Relaxed surfaces of CoSb (P63/mmc)

Miller indices refer to the conventional cell with roughly a = 3.9 Å, c = 5.2 Å. A slab's termination, or an adsorbate's site, needn't be the most stable one. Unless it was free, the lattice is the bulk crystal's, which may come from another functional.

A (10-11) slab with H added as an adsorbate (Co12HSb12), relaxed in RPBE with the first 15 atoms held:
25
Lattice="6.5326 0 0 2.3421 7.463 0 0 0 22.8103" pbc="T T F"
Sb 5.167 2.426 6.936
Sb 6.382 6.248 6.92
Co 2.992 1.111 7.384
Sb 2.103 3.644 7.45
Sb 3.141 7.016 7.383
Co 4.303 4.806 7.468
Co 0.73 1.82 8.302
Co 6.361 4.234 8.638
Co 5.144 0.361 8.694
Sb 2.995 1.081 9.855
Sb 4.044 4.902 9.962
Co 3.032 7.311 10.141
Co 1.836 3.456 10.169
Sb 7.356 5.865 10.348
Sb 6.063 2.223 10.455
Co 3.9 2.931 11.598
Co 5.042 6.55 11.647
Co 1.789 1.486 11.99
Co 7.081 5.956 12.843
Sb 2.739 7.134 12.838
Sb 1.716 3.748 12.938
Co 6.01 2.214 13.003
Sb 3.861 0.868 13.392
Sb 4.984 4.535 13.383
H 6.422 2.064 14.439

A (10-11) slab with H added as an adsorbate (Co12HSb12), relaxed in RPBE with the first 15 atoms held:
25
Lattice="6.5326 0 0 2.3421 7.463 0 0 0 22.8103" pbc="T T F"
Sb 5.167 2.426 6.936
Sb 6.382 6.248 6.92
Co 2.992 1.111 7.384
Sb 2.103 3.644 7.45
Sb 3.141 7.016 7.383
Co 4.303 4.806 7.468
Co 0.73 1.82 8.302
Co 6.361 4.234 8.638
Co 5.144 0.361 8.694
Sb 2.995 1.081 9.855
Sb 4.044 4.902 9.962
Co 3.032 7.311 10.141
Co 1.836 3.456 10.169
Sb 7.356 5.865 10.348
Sb 6.063 2.223 10.455
Co 3.919 2.927 11.599
Co 5.075 6.545 11.64
Co 1.806 1.483 12.131
Sb 2.8 7.003 12.771
Co 6.084 2.182 12.928
Sb 1.811 3.831 12.857
Co 7.093 5.966 12.852
Sb 3.944 0.874 13.398
Sb 5.055 4.496 13.401
H 0.946 1.72 13.602

A (10-11) slab with S added as an adsorbate (Co12SSb12), relaxed in RPBE with the first 15 atoms held:
25
Lattice="6.5326 0 0 2.3421 7.463 0 0 0 22.8103" pbc="T T F"
Sb 5.167 2.426 6.936
Sb 6.382 6.248 6.92
Co 2.992 1.111 7.384
Sb 2.103 3.644 7.45
Sb 3.141 7.016 7.383
Co 4.303 4.806 7.468
Co 0.73 1.82 8.302
Co 6.361 4.234 8.638
Co 5.144 0.361 8.694
Sb 2.995 1.081 9.855
Sb 4.044 4.902 9.962
Co 3.032 7.311 10.141
Co 1.836 3.456 10.169
Sb 7.356 5.865 10.348
Sb 6.063 2.223 10.455
Co 3.899 2.903 11.576
Co 5.075 6.572 11.604
Co 1.694 1.532 12.103
Co 7.1 5.92 12.837
Sb 2.817 6.984 12.803
Co 5.937 2.227 12.992
Sb 1.919 3.844 12.981
Sb 3.918 0.811 13.32
Sb 5.029 4.548 13.407
S 1.001 1.821 14.387

A (10-11) slab with S added as an adsorbate (Co12SSb12), relaxed in RPBE with the first 15 atoms held:
25
Lattice="6.5326 0 0 2.3421 7.463 0 0 0 22.8103" pbc="T T F"
Sb 5.167 2.426 6.936
Sb 6.382 6.248 6.92
Co 2.992 1.111 7.384
Sb 2.103 3.644 7.45
Sb 3.141 7.016 7.383
Co 4.303 4.806 7.468
Co 0.73 1.82 8.302
Co 6.361 4.234 8.638
Co 5.144 0.361 8.694
Sb 2.995 1.081 9.855
Sb 4.044 4.902 9.962
Co 3.032 7.311 10.141
Co 1.836 3.456 10.169
Sb 7.356 5.865 10.348
Sb 6.063 2.223 10.455
Co 5.058 6.542 11.59
Co 3.915 2.951 11.65
Co 1.771 1.49 11.973
Sb 2.767 7.109 12.831
Sb 1.731 3.769 12.93
Co 7.076 5.98 12.855
Co 6.128 2.246 13.042
Sb 3.865 0.876 13.355
Sb 4.948 4.589 13.414
S 5.244 2.096 15.052
